Relaxed crystal structures

YGeI (P-3m1), relaxed in r2SCAN:
{"group": "P-3m1", "cell": {"a": 4.301, "c": 11.475}, "sites": [["Y", "2c", 0, 0, 0.1631], ["Ge", "2d", "1/3", "2/3", 0.9857], ["I", "2d", "1/3", "2/3", 0.3365]]}

Ge3NbN5 (P-3m1), relaxed in r2SCAN:
{"group": "P-3m1", "cell": {"a": 3.061, "c": 27.341}, "sites": [["Ge", "2c", 0, 0, 0.046], ["N", "2d", "1/3", "2/3", 0.0687], ["N", "2d", "2/3", "1/3", 0.1801], ["Ge", "2d", "1/3", "2/3", 0.201], ["N", "2d", "1/3", "2/3", 0.2689], ["Nb", "2c", 0, 0, 0.3137], ["N", "2d", "1/3", "2/3", 0.3584], ["Ge", "2d", "1/3", "2/3", 0.4263], ["N", "2d", "2/3", "1/3", 0.4471]]}

Ge4O7F (Imm2), relaxed in r2SCAN:
{"group": "Imm2", "cell": {"a": 5.908, "b": 6.253, "c": 6.525}, "sites": [["Ge", "2a", 0, 0, 0.985], ["Ge", "2b", 0, 0.5, 0.5282], ["Ge", "4c", 0.2623, 0, 0.5286], ["F", "2a", 0, 0, 0.3184], ["O", "2a", 0, 0, 0.6986], ["O", "2b", 0, 0.5, 0.8281], ["O", "2b", 0, 0.5, 0.2162], ["O", "8e", 0.2486, 0.3043, 0.5142]]}

Cu6Ge19O32 (P2/m), relaxed in r2SCAN:
{"group": "P2/m", "cell": {"a": 4.403, "b": 2.868, "c": 45.88, "beta": 90.57}, "sites": [["Ge", "1a", 0, 0, 0], ["Ge", "2n", 0.505, 0.5, 0.0482], ["Ge", "2m", 0.0098, 0, 0.0963], ["Ge", "2n", 0.5149, 0.5, 0.1445], ["Ge", "2m", 0.0197, 0, 0.1926], ["Ge", "2n", 0.5249, 0.5, 0.2408], ["Ge", "2m", 0.0297, 0, 0.2889], ["Ge", "2n", 0.5349, 0.5, 0.337], ["Ge", "2m", 0.039, 0, 0.386], ["Ge", "2m", 0.7065, 0, 0.4737], ["Cu", "2n", 0.852, 0.5, 0.4279], ["Cu", "2m", 0.3415, 0, 0.4337], ["Cu", "2n", 0.183, 0.5, 0.4772], ["O", "2n", 0.807, 0.5, 0.0186], ["O", "2m", 0.3081, 0, 0.0296], ["O", "2m", 0.7017, 0, 0.0668], ["O", "2n", 0.2029, 0.5, 0.0777], ["O", "2n", 0.817, 0.5, 0.115], ["O", "2m", 0.318, 0, 0.1259], ["O", "2m", 0.7114, 0, 0.1631], ["O", "2n", 0.2128, 0.5, 0.1741], ["O", "2n", 0.8271, 0.5, 0.2113], ["O", "2m", 0.328, 0, 0.2222], ["O", "2m", 0.7211, 0, 0.2595], ["O", "2n", 0.2227, 0.5, 0.2704], ["O", "2n", 0.8376, 0.5, 0.3077], ["O", "2m", 0.338, 0, 0.3186], ["O", "2m", 0.733, 0, 0.356], ["O", "2n", 0.2396, 0.5, 0.3672]]}

Cu3Ge18O32 (Pm), relaxed in r2SCAN:
{"group": "Pm", "cell": {"a": 4.416, "b": 2.874, "c": 41.778, "beta": 91.39}, "sites": [["Ge", "1a", 0, 0, 0], ["Ge", "1b", 0.5124, 0.5, 0.0527], ["Ge", "1a", 0.0242, 0, 0.1055], ["Ge", "1b", 0.5368, 0.5, 0.1582], ["Ge", "1a", 0.0483, 0, 0.211], ["Ge", "1b", 0.5613, 0.5, 0.2637], ["Ge", "1a", 0.0723, 0, 0.3165], ["Ge", "1b", 0.5865, 0.5, 0.3693], ["Ge", "1a", 0.099, 0, 0.4229], ["Ge", "1b", 0.4881, 0.5, 0.9473], ["Ge", "1a", -0.0241, 0, 0.8945], ["Ge", "1b", 0.4638, 0.5, 0.8418], ["Ge", "1a", -0.0483, 0, 0.7891], ["Ge", "1b", 0.4396, 0.5, 0.7363], ["Ge", "1a", -0.0725, 0, 0.6836], ["Ge", "1b", 0.4154, 0.5, 0.6309], ["Ge", "1a", -0.0912, 0, 0.5774], ["Ge", "1a", 0.462, 0, 0.5219], ["Cu", "1b", 0.6056, 0.5, 0.477], ["Cu", "1a", 0.0859, 0, 0.4777], ["Cu", "1b", -0.0272, 0.5, 0.5277], ["O", "1b", 0.8115, 0.5, 0.0206], ["O", "1a", 0.3138, 0, 0.0324], ["O", "1a", 0.7104, 0, 0.0734], ["O", "1b", 0.2136, 0.5, 0.0851], ["O", "1b", 0.8358, 0.5, 0.1262], ["O", "1a", 0.3378, 0, 0.1379], ["O", "1a", 0.7346, 0, 0.1789], ["O", "1b", 0.2383, 0.5, 0.1907], ["O", "1b", 0.86, 0.5, 0.2317], ["O", "1a", 0.3615, 0, 0.2436], ["O", "1a", 0.7592, 0, 0.2845], ["O", "1b", 0.2636, 0.5, 0.2965], ["O", "1b", 0.8834, 0.5, 0.3373], ["O", "1a", 0.3832, 0, 0.3495], ["O", "1a", 0.7871, 0, 0.3902], ["O", "1b", 0.3003, 0.5, 0.4035], ["O", "1b", 0.1892, 0.5, 0.9796], ["O", "1a", 0.6862, 0, 0.9679], ["O", "1a", 0.2896, 0, 0.9268], ["O", "1b", 0.7871, 0.5, 0.9151], ["O", "1b", 0.1649, 0.5, 0.8741], ["O", "1a", 0.6621, 0, 0.8623], ["O", "1a", 0.2655, 0, 0.8213], ["O", "1b", 0.7629, 0.5, 0.8096], ["O", "1b", 0.1404, 0.5, 0.7685], ["O", "1a", 0.6378, 0, 0.7568], ["O", "1a", 0.2416, 0, 0.7157], ["O", "1b", 0.7388, 0.5, 0.7041], ["O", "1b", 0.1159, 0.5, 0.663], ["O", "1a", 0.6139, 0, 0.6513], ["O", "1a", 0.2121, 0, 0.6102], ["O", "1b", 0.6973, 0.5, 0.5974]]}

Cu3Ge18O32 (Cm), relaxed in r2SCAN:
{"group": "Cm", "cell": {"a": 84.023, "b": 2.88, "c": 4.405, "beta": 91.02}, "sites": [["Ge", "2a", 0, 0, 0], ["Ge", "2a", 0.5262, 0, 0.5089], ["Ge", "2a", 0.0525, 0, 0.0176], ["Ge", "2a", 0.5787, 0, 0.5269], ["Ge", "2a", 0.1049, 0, 0.0352], ["Ge", "2a", 0.6312, 0, 0.545], ["Ge", "2a", 0.1574, 0, 0.0526], ["Ge", "2a", 0.6837, 0, 0.5637], ["Ge", "2a", 0.2104, 0, 0.0724], ["Ge", "2a", 0.4738, 0, 0.491], ["Ge", "2a", 0.9475, 0, 0.9824], ["Ge", "2a", 0.4213, 0, 0.473], ["Ge", "2a", 0.8951, 0, 0.9648], ["Ge", "2a", 0.3688, 0, 0.455], ["Ge", "2a", 0.8426, 0, 0.9473], ["Ge", "2a", 0.3163, 0, 0.4363], ["Ge", "2a", 0.7898, 0, 0.9258], ["Ge", "2a", 0.2589, 0, 0.4499], ["Cu", "2a", 0.7361, 0, 0.5718], ["Cu", "2a", 0.2376, 0, 0.0578], ["Cu", "2a", 0.7616, 0, 0.937], ["O", "2a", 0.5102, 0, 0.809], ["O", "2a", 0.0161, 0, 0.311], ["O", "2a", 0.0364, 0, 0.7067], ["O", "2a", 0.5423, 0, 0.209], ["O", "2a", 0.5627, 0, 0.827], ["O", "2a", 0.0686, 0, 0.3284], ["O", "2a", 0.089, 0, 0.7244], ["O", "2a", 0.5949, 0, 0.2273], ["O", "2a", 0.6152, 0, 0.8448], ["O", "2a", 0.1212, 0, 0.3455], ["O", "2a", 0.1415, 0, 0.7422], ["O", "2a", 0.6475, 0, 0.2461], ["O", "2a", 0.6678, 0, 0.8619], ["O", "2a", 0.1739, 0, 0.3609], ["O", "2a", 0.1941, 0, 0.7636], ["O", "2a", 0.7008, 0, 0.2761], ["O", "2a", 0.4898, 0, 0.1909], ["O", "2a", 0.9839, 0, 0.6891], ["O", "2a", 0.9636, 0, 0.2934], ["O", "2a", 0.4576, 0, 0.7909], ["O", "2a", 0.4373, 0, 0.1729], ["O", "2a", 0.9314, 0, 0.6717], ["O", "2a", 0.911, 0, 0.2757], ["O", "2a", 0.4051, 0, 0.7726], ["O", "2a", 0.3847, 0, 0.155], ["O", "2a", 0.8788, 0, 0.6544], ["O", "2a", 0.8584, 0, 0.258], ["O", "2a", 0.3525, 0, 0.7541], ["O", "2a", 0.3322, 0, 0.1376], ["O", "2a", 0.8261, 0, 0.639], ["O", "2a", 0.8058, 0, 0.2383], ["O", "2a", 0.2993, 0, 0.7251]]}

Cu3Ge15O26 (Pm), relaxed in r2SCAN:
{"group": "Pm", "cell": {"a": 4.405, "b": 2.883, "c": 35.396, "beta": 86.9}, "sites": [["Ge", "1a", 0, 0, 0], ["Ge", "1b", 0.4726, 0.5, 0.0623], ["Ge", "1a", 0.9456, 0, 0.1247], ["Ge", "1b", 0.4186, 0.5, 0.187], ["Ge", "1a", 0.8911, 0, 0.2494], ["Ge", "1b", 0.3647, 0.5, 0.3117], ["Ge", "1a", 0.8364, 0, 0.3741], ["Ge", "1b", 0.3114, 0.5, 0.4365], ["Ge", "1a", 0.7834, 0, 0.4999], ["Ge", "1b", 0.5265, 0.5, 0.9377], ["Ge", "1a", 0.0546, 0, 0.8753], ["Ge", "1b", 0.5804, 0.5, 0.8129], ["Ge", "1a", 0.1099, 0, 0.7506], ["Ge", "1b", 0.6384, 0.5, 0.6873], ["Ge", "1a", 0.1038, 0, 0.6141], ["Cu", "1b", 0.2543, 0.5, 0.5598], ["Cu", "1a", 0.7363, 0, 0.5646], ["Cu", "1b", 0.5759, 0.5, 0.6215], ["O", "1b", 0.7943, 0.5, 0.0239], ["O", "1a", 0.2887, 0, 0.0381], ["O", "1a", 0.657, 0, 0.0864], ["O", "1b", 0.1507, 0.5, 0.1005], ["O", "1b", 0.7405, 0.5, 0.1489], ["O", "1a", 0.234, 0, 0.163], ["O", "1a", 0.6023, 0, 0.2113], ["O", "1b", 0.0969, 0.5, 0.2255], ["O", "1b", 0.6864, 0.5, 0.2738], ["O", "1a", 0.1791, 0, 0.288], ["O", "1a", 0.5479, 0, 0.3363], ["O", "1b", 0.0432, 0.5, 0.3506], ["O", "1b", 0.6315, 0.5, 0.3988], ["O", "1a", 0.1223, 0, 0.4133], ["O", "1a", 0.4966, 0, 0.4613], ["O", "1b", -0.0002, 0.5, 0.477], ["O", "1b", 0.2047, 0.5, 0.9756], ["O", "1a", 0.7118, 0, 0.9614], ["O", "1a", 0.3433, 0, 0.9131], ["O", "1b", 0.8481, 0.5, 0.8989], ["O", "1b", 0.2589, 0.5, 0.8506], ["O", "1a", 0.7671, 0, 0.8364], ["O", "1a", 0.3972, 0, 0.7882], ["O", "1b", 0.8998, 0.5, 0.7736], ["O", "1b", 0.3154, 0.5, 0.7255], ["O", "1a", 0.833, 0, 0.71]]}

Ag3Ge15O26 (Pm), relaxed in r2SCAN:
{"group": "Pm", "cell": {"a": 4.424, "b": 2.881, "c": 37.397, "beta": 83.43}, "sites": [["Ge", "1a", 0, 0, 0], ["Ge", "1b", 0.4423, 0.5, 0.0592], ["Ge", "1a", 0.8853, 0, 0.1184], ["Ge", "1b", 0.3281, 0.5, 0.1775], ["Ge", "1a", 0.7706, 0, 0.2367], ["Ge", "1b", 0.2139, 0.5, 0.2959], ["Ge", "1a", 0.6558, 0, 0.3551], ["Ge", "1b", 0.1003, 0.5, 0.4144], ["Ge", "1a", 0.537, 0, 0.4744], ["Ge", "1b", 0.5565, 0.5, 0.9408], ["Ge", "1a", 0.1149, 0, 0.8816], ["Ge", "1b", 0.6705, 0.5, 0.8223], ["Ge", "1a", 0.231, 0, 0.7631], ["Ge", "1b", 0.7882, 0.5, 0.7029], ["Ge", "1a", 0.2889, 0, 0.6071], ["Ag", "1b", 0.355, 0.5, 0.536], ["Ag", "1a", 0.8311, 0, 0.5643], ["Ag", "1b", 0.7578, 0.5, 0.6341], ["O", "1b", 0.7839, 0.5, 0.0228], ["O", "1a", 0.272, 0, 0.0359], ["O", "1a", 0.6137, 0, 0.0821], ["O", "1b", 0.1007, 0.5, 0.0952], ["O", "1b", 0.6697, 0.5, 0.1414], ["O", "1a", 0.1571, 0, 0.1545], ["O", "1a", 0.4988, 0, 0.2006], ["O", "1b", -0.0135, 0.5, 0.2138], ["O", "1b", 0.5552, 0.5, 0.2599], ["O", "1a", 0.0418, 0, 0.2731], ["O", "1a", 0.3846, 0, 0.3191], ["O", "1b", -0.1272, 0.5, 0.3325], ["O", "1b", 0.4392, 0.5, 0.3783], ["O", "1a", -0.0766, 0, 0.3921], ["O", "1a", 0.2788, 0, 0.4373], ["O", "1b", 0.7776, 0.5, 0.4532], ["O", "1b", 0.2152, 0.5, 0.9767], ["O", "1a", 0.729, 0, 0.9635], ["O", "1a", 0.3865, 0, 0.9174], ["O", "1b", 0.8977, 0.5, 0.9041], ["O", "1b", 0.3303, 0.5, 0.8581], ["O", "1a", 0.8457, 0, 0.8446], ["O", "1a", 0.4991, 0, 0.7989], ["O", "1b", 1.0086, 0.5, 0.7848], ["O", "1b", 0.4514, 0.5, 0.7397], ["O", "1a", 0.9809, 0, 0.7237]]}

Cu3Ge15O26 (Pm), relaxed in PBEsol:
{"group": "Pm", "cell": {"a": 4.416, "b": 2.897, "c": 35.467, "beta": 86.87}, "sites": [["Ge", "1a", 0, 0, 0], ["Ge", "1b", 0.472, 0.5, 0.0625], ["Ge", "1a", 0.9447, 0, 0.1251], ["Ge", "1b", 0.4174, 0.5, 0.1876], ["Ge", "1a", 0.8893, 0, 0.2501], ["Ge", "1b", 0.3629, 0.5, 0.3127], ["Ge", "1a", 0.8337, 0, 0.3753], ["Ge", "1b", 0.3092, 0.5, 0.4379], ["Ge", "1a", 0.7799, 0, 0.5016], ["Ge", "1b", 0.5267, 0.5, 0.9375], ["Ge", "1a", 0.0554, 0, 0.8749], ["Ge", "1b", 0.5812, 0.5, 0.8123], ["Ge", "1a", 0.1115, 0, 0.7497], ["Ge", "1b", 0.6393, 0.5, 0.6863], ["Ge", "1a", 0.0941, 0, 0.6151], ["Cu", "1b", 0.2416, 0.5, 0.5607], ["Cu", "1a", 0.7224, 0, 0.566], ["Cu", "1b", 0.5645, 0.5, 0.6215], ["O", "1b", 0.7935, 0.5, 0.0238], ["O", "1a", 0.288, 0, 0.0383], ["O", "1a", 0.657, 0, 0.0865], ["O", "1b", 0.1505, 0.5, 0.101], ["O", "1b", 0.7389, 0.5, 0.1492], ["O", "1a", 0.2321, 0, 0.1637], ["O", "1a", 0.6014, 0, 0.2119], ["O", "1b", 0.0963, 0.5, 0.2264], ["O", "1b", 0.6841, 0.5, 0.2746], ["O", "1a", 0.1756, 0, 0.2893], ["O", "1a", 0.5461, 0, 0.3374], ["O", "1b", 0.0424, 0.5, 0.3522], ["O", "1b", 0.6282, 0.5, 0.4001], ["O", "1a", 0.1171, 0, 0.4153], ["O", "1a", 0.4946, 0, 0.463], ["O", "1b", 0.9997, 0.5, 0.4795], ["O", "1b", 0.2051, 0.5, 0.9756], ["O", "1a", 0.713, 0, 0.9611], ["O", "1a", 0.3435, 0, 0.9129], ["O", "1b", 0.8477, 0.5, 0.8983], ["O", "1b", 0.26, 0.5, 0.8501], ["O", "1a", 0.7695, 0, 0.8354], ["O", "1a", 0.3983, 0, 0.7874], ["O", "1b", 0.8996, 0.5, 0.7724], ["O", "1b", 0.317, 0.5, 0.7244], ["O", "1a", 0.8367, 0, 0.7084]]}

Cu3Ge15O26 (P1), relaxed in r2SCAN:
{"group": "P1", "cell": {"a": 5.256, "b": 4.413, "c": 19.793, "alpha": 92.6, "beta": 91.05, "gamma": 90.25}, "sites": [["Ge", "1a", 0, 0, 0], ["Ge", "1a", 0.5084, 0.5131, -0.0135], ["Ge", "1a", 0.6968, 0.0336, 0.1153], ["Ge", "1a", 0.2061, 0.5308, 0.1142], ["Ge", "1a", 0.4113, 0.0555, 0.237], ["Ge", "1a", 0.9127, 0.5569, 0.2363], ["Ge", "1a", 0.1226, 0.0812, 0.3585], ["Ge", "1a", 0.6226, 0.5812, 0.3582], ["Ge", "1a", 0.8329, 0.1058, 0.4799], ["Ge", "1a", 0.3338, 0.6078, 0.4803], ["Ge", "1a", 0.5449, 0.1339, 0.602], ["Ge", "1a", 1.0398, 0.628, 0.6014], ["Ge", "1a", 0.2325, 0.1586, 0.722], ["Ge", "1a", 0.7445, 0.6722, 0.7282], ["Ge", "1a", 0.2662, 0.7901, 0.8611], ["Cu", "1a", 0.7756, 0.8064, 0.851], ["Cu", "1a", 0.0331, 0.2841, 0.8296], ["Cu", "1a", 0.5213, 0.2916, 0.8644], ["O", "1a", 0.7841, 0.7409, 0.9524], ["O", "1a", 0.2722, 0.841, 0.9562], ["O", "1a", 0.2028, 0.3304, 0.0284], ["O", "1a", 0.7175, 0.2217, 0.0321], ["O", "1a", 0.4843, 0.7221, 0.0755], ["O", "1a", 0.9854, 0.8303, 0.0814], ["O", "1a", 0.9204, 0.3451, 0.153], ["O", "1a", 0.4176, 0.2345, 0.1524], ["O", "1a", 0.1975, 0.7419, 0.2], ["O", "1a", 0.6935, 0.8558, 0.1998], ["O", "1a", 0.6295, 0.3702, 0.2742], ["O", "1a", 0.1301, 0.2582, 0.2746], ["O", "1a", 0.9061, 0.7671, 0.3215], ["O", "1a", 0.4063, 0.8806, 0.3221], ["O", "1a", 0.3407, 0.3952, 0.3964], ["O", "1a", 0.8404, 0.283, 0.396], ["O", "1a", 0.6171, 0.7924, 0.4435], ["O", "1a", 0.1165, 0.9053, 0.4435], ["O", "1a", 1.0509, 0.4192, 0.5175], ["O", "1a", 0.5525, 0.3094, 0.5179], ["O", "1a", 0.3262, 0.8184, 0.5656], ["O", "1a", 0.8263, 0.9291, 0.5655], ["O", "1a", 0.7648, 0.4389, 0.6411], ["O", "1a", 0.2645, 0.3382, 0.6385], ["O", "1a", 1.037, 0.832, 0.6877], ["O", "1a", 0.5333, 0.9653, 0.6894]]}

Cu3Ge15O26 (Cm), relaxed in r2SCAN:
{"group": "Cm", "cell": {"a": 72.316, "b": 2.877, "c": 4.369, "beta": 90.42}, "sites": [["Ge", "2a", 0, 0, 0], ["Ge", "2a", 0.5306, 0, 0.5034], ["Ge", "2a", 0.0613, 0, 1.0073], ["Ge", "2a", 0.5919, 0, 0.5111], ["Ge", "2a", 0.1225, 0, 1.0146], ["Ge", "2a", 0.6532, 0, 0.5189], ["Ge", "2a", 0.1838, 0, 1.0218], ["Ge", "2a", 0.7145, 0, 0.5276], ["Ge", "2a", 0.2456, 0, 1.0327], ["Ge", "2a", 0.4694, 0, 0.4957], ["Ge", "2a", 0.9387, 0, -0.0072], ["Ge", "2a", 0.4081, 0, 0.4878], ["Ge", "2a", 0.8774, 0, -0.0133], ["Ge", "2a", 0.3463, 0, 0.4837], ["Ge", "2a", 0.805, 0, 0.9064], ["Cu", "2a", 0.7854, 0, 0.4204], ["Cu", "2a", 0.2768, 0, 0.9165], ["Cu", "2a", 0.314, 0, 0.3906], ["O", "2a", 0.5116, 0, 0.8033], ["O", "2a", 0.0189, 0, 0.3047], ["O", "2a", 0.0423, 0, 0.7027], ["O", "2a", 0.5496, 0, 0.2034], ["O", "2a", 0.573, 0, 0.8112], ["O", "2a", 0.0802, 0, 0.312], ["O", "2a", 0.1036, 0, 0.7099], ["O", "2a", 0.6109, 0, 0.2112], ["O", "2a", 0.6343, 0, 0.8187], ["O", "2a", 0.1416, 0, 0.319], ["O", "2a", 0.1649, 0, 0.7179], ["O", "2a", 0.6723, 0, 0.2198], ["O", "2a", 0.6955, 0, 0.8243], ["O", "2a", 0.2031, 0, 0.3228], ["O", "2a", 0.2261, 0, 0.7308], ["O", "2a", 0.7346, 0, 0.2416], ["O", "2a", 0.4882, 0, 0.1957], ["O", "2a", 0.9809, 0, 0.6957], ["O", "2a", 0.9575, 0, 0.2971], ["O", "2a", 0.4502, 0, 0.795], ["O", "2a", 0.4269, 0, 0.1887], ["O", "2a", 0.9194, 0, 0.6895], ["O", "2a", 0.8962, 0, 0.2878], ["O", "2a", 0.3886, 0, 0.7834], ["O", "2a", 0.3656, 0, 0.1865], ["O", "2a", 0.8571, 0, 0.6972]]}
